Relaxed structures: Im-3m W(100) on Pm-3m Ni3Si(100)

5 cells of W(100) on 4 of Ni3Si(100), with [012] along [010]; the film is strained by −2.1% and −2.1% in the plane and +1.7% along its normal. The learned potential PET-MAD placed the film on the substrate, for up to three pairs of terminations. DFT then relaxed up to 6 Å on each side of the interface, with the rest of the substrate held and the rest of the film rigid, and the same atoms of each slab alone.

The interface (Ni48Si16W40), relaxed in r2SCAN+rVV10:
104
Lattice="6.9158 0 0 0 6.9158 0 0 0 38.4" pbc="T T F"
Ni 1.73 1.729 6.618
Ni 5.187 1.729 6.618
Ni 1.73 5.187 6.618
Ni 5.187 5.187 6.618
Si 0 0.001 6.752
Si 3.458 0.001 6.752
Si 0 3.459 6.752
Si 3.458 3.459 6.752
Ni 1.729 0.002 8.368
Ni 5.186 0.002 8.368
Ni 3.457 1.73 8.367
Ni 6.915 1.73 8.367
Ni 1.729 3.46 8.368
Ni 5.186 3.46 8.368
Ni 3.457 5.188 8.367
Ni 6.915 5.188 8.367
Si 0.002 0 10.111
Si 3.46 0 10.111
Ni 1.728 1.729 10.097
Ni 5.186 1.729 10.097
Si 0.002 3.458 10.111
Si 3.46 3.458 10.111
Ni 1.728 5.187 10.097
Ni 5.186 5.187 10.097
Ni 1.729 0 11.818
Ni 5.187 0 11.818
Ni 0 1.729 11.818
Ni 3.458 1.729 11.818
Ni 1.729 3.458 11.818
Ni 5.187 3.458 11.818
Ni 0 5.187 11.818
Ni 3.458 5.187 11.818
Si 0 0 13.546
Si 3.458 0 13.546
Ni 1.729 1.729 13.546
Ni 5.187 1.729 13.546
Si 0 3.458 13.546
Si 3.458 3.458 13.546
Ni 1.729 5.187 13.546
Ni 5.187 5.187 13.546
Ni 3.45 1.733 15.232
Ni 5.184 3.45 15.233
Ni 1.731 3.467 15.23
Ni 3.467 5.186 15.232
Ni 1.733 0.008 15.324
Ni 6.911 1.735 15.324
Ni 0.006 5.184 15.32
Ni 5.182 6.913 15.32
Si 6.911 0.001 16.887
Si 3.46 0.004 16.985
Ni 5.035 1.826 17.007
Ni 1.827 1.885 17.004
Si 6.914 3.46 16.985
Ni 5.094 5.044 17.001
Ni 1.876 5.093 16.998
Si 3.461 3.463 17.258
Ni 1.689 0.029 18.493
Ni 6.891 1.693 18.5
Ni 0.028 5.229 18.499
Ni 5.226 6.892 18.506
Ni 3.349 1.667 18.973
Ni 5.259 3.36 18.971
Ni 1.663 3.571 18.959
Ni 3.56 5.263 18.956
W 5.039 0.89 20.681
W 0.866 1.905 20.681
W 3.455 3.479 20.662
W 6.047 5.058 20.68
W 1.887 6.072 20.679
W 2.813 1.364 22.28
W 5.577 2.838 22.279
W 1.341 4.13 22.28
W 4.105 5.601 22.281
W 0.002 0.025 22.357
W 4.847 0.729 23.913
W 0.705 2.097 23.913
W 3.459 3.484 23.883
W 6.214 4.87 23.913
W 2.073 6.239 23.913
W 0.002 0.026 25.523
W 2.772 1.408 25.513
W 5.536 2.797 25.513
W 1.383 4.172 25.514
W 4.147 5.561 25.514
W 4.843 0.718 27.125
W 0.693 2.101 27.125
W 3.46 3.484 27.125
W 6.226 4.867 27.125
W 2.076 6.25 27.125
W 0.002 0.027 28.702
W 2.768 1.41 28.702
W 5.535 2.793 28.702
W 1.385 4.176 28.702
W 4.152 5.559 28.702
W 4.846 0.719 30.36
W 0.697 2.103 30.36
W 3.463 3.486 30.36
W 6.229 4.869 30.36
W 2.08 6.252 30.36
W 0.01 0.026 31.812
W 2.777 1.409 31.812
W 5.543 2.792 31.812
W 1.393 4.175 31.812
W 4.16 5.558 31.812

The strained slab of Im-3m W(100) alone (W40), relaxed in r2SCAN+rVV10:
40
Lattice="6.9158 0 0 0 6.9158 0 0 0 25.6" pbc="T T F"
W 2.076 6.275 7.161
W 4.659 0.571 7.289
W 0.864 1.933 7.288
W 3.289 3.7 7.29
W 6.408 5.069 7.29
W 5.536 2.817 8.686
W 6.901 0.067 8.833
W 2.785 1.452 8.829
W 1.369 4.185 8.829
W 4.17 5.568 8.831
W 4.848 0.757 10.44
W 0.681 2.13 10.438
W 3.473 3.506 10.439
W 6.223 4.878 10.439
W 2.077 6.276 10.416
W 6.909 0.05 12.034
W 2.767 1.445 12.034
W 5.535 2.817 12.035
W 1.387 4.192 12.034
W 4.162 5.586 12.035
W 4.843 0.743 13.65
W 0.694 2.126 13.65
W 3.46 3.509 13.65
W 6.226 4.892 13.65
W 2.077 6.276 13.65
W 0.003 0.052 15.228
W 2.769 1.435 15.228
W 5.535 2.818 15.228
W 1.386 4.201 15.228
W 4.152 5.585 15.228
W 4.846 0.745 16.886
W 0.697 2.128 16.886
W 3.463 3.511 16.886
W 6.229 4.894 16.886
W 2.08 6.277 16.886
W 0.011 0.051 18.338
W 2.777 1.434 18.338
W 5.543 2.817 18.338
W 1.394 4.2 18.338
W 4.16 5.584 18.338

The interface (Ni48Si16W40), relaxed in r2SCAN+rVV10:
104
Lattice="6.9158 0 0 0 6.9158 0 0 0 38.4" pbc="T T F"
Ni 1.728 0.001 6.646
Ni 5.186 0.001 6.646
Ni 3.457 1.729 6.646
Ni 6.914 1.729 6.646
Ni 1.728 3.459 6.646
Ni 5.186 3.459 6.646
Ni 3.457 5.187 6.646
Ni 6.914 5.187 6.646
Si 0.001 0.001 8.245
Si 3.458 0.001 8.245
Si 0.001 3.459 8.245
Si 3.458 3.459 8.245
Ni 1.728 1.73 8.289
Ni 5.186 1.73 8.289
Ni 1.728 5.187 8.289
Ni 5.186 5.187 8.289
Ni 1.728 0 9.999
Ni 5.186 0 9.999
Ni 0 1.729 9.999
Ni 3.458 1.729 9.999
Ni 1.728 3.458 9.999
Ni 5.186 3.458 9.999
Ni 0 5.187 9.999
Ni 3.458 5.187 9.999
Si 0 0 11.714
Si 3.458 0 11.714
Ni 1.729 1.729 11.714
Ni 5.187 1.729 11.714
Si 0 3.458 11.714
Si 3.458 3.458 11.714
Ni 1.729 5.187 11.714
Ni 5.187 5.187 11.714
Ni 1.729 0 13.443
Ni 5.187 0 13.443
Ni 0 1.729 13.443
Ni 3.458 1.729 13.443
Ni 1.729 3.458 13.443
Ni 5.187 3.458 13.443
Ni 0 5.187 13.443
Ni 3.458 5.187 13.443
Si 0 -0.001 15.123
Si 3.458 3.457 15.123
Si 3.458 6.915 15.119
Ni 1.691 1.745 15.182
Ni 5.203 1.767 15.182
Si 0 3.457 15.159
Ni 1.712 5.148 15.182
Ni 5.225 5.169 15.182
Ni 5.22 0.025 16.84
Ni 3.431 1.763 16.841
Ni 3.485 5.149 16.841
Ni 1.695 6.887 16.84
Ni 6.901 1.76 16.973
Ni 1.692 3.441 16.975
Ni 5.224 3.471 16.977
Ni 0.014 5.151 16.975
Si 3.457 6.914 18.284
Si 3.458 3.455 18.47
Si 0.001 6.912 18.47
Ni 1.733 1.582 18.713
Ni 5.042 1.72 18.715
Ni 1.875 5.19 18.715
Ni 5.18 5.332 18.717
Si 0 3.454 18.901
W 6.427 1.323 20.658
W 2.128 2.963 20.658
W 4.789 3.94 20.658
W 0.489 5.579 20.658
W 3.454 6.908 20.747
W 1.415 0.675 22.292
W 4.14 2.034 22.29
W 0 3.45 22.265
W 2.774 4.867 22.291
W 5.498 6.225 22.29
W 6.24 1.377 23.887
W 2.072 2.775 23.887
W 4.842 4.125 23.887
W 0.674 5.523 23.887
W 3.457 6.908 23.915
W 1.386 0.687 25.497
W 4.151 2.064 25.497
W 6.915 3.45 25.505
W 2.763 4.837 25.497
W 5.528 6.214 25.497
W 6.223 1.375 27.11
W 2.074 2.758 27.11
W 4.84 4.141 27.11
W 0.691 5.525 27.11
W 3.457 6.908 27.11
W 1.383 0.684 28.687
W 4.149 2.067 28.687
W 0 3.451 28.687
W 2.766 4.834 28.687
W 5.532 6.217 28.687
W 6.226 1.377 30.346
W 2.077 2.76 30.346
W 4.843 4.143 30.346
W 0.694 5.526 30.346
W 3.46 6.91 30.346
W 1.391 0.683 31.797
W 4.157 2.066 31.797
W 0.008 3.449 31.797
W 2.774 4.833 31.797
W 5.54 6.216 31.797
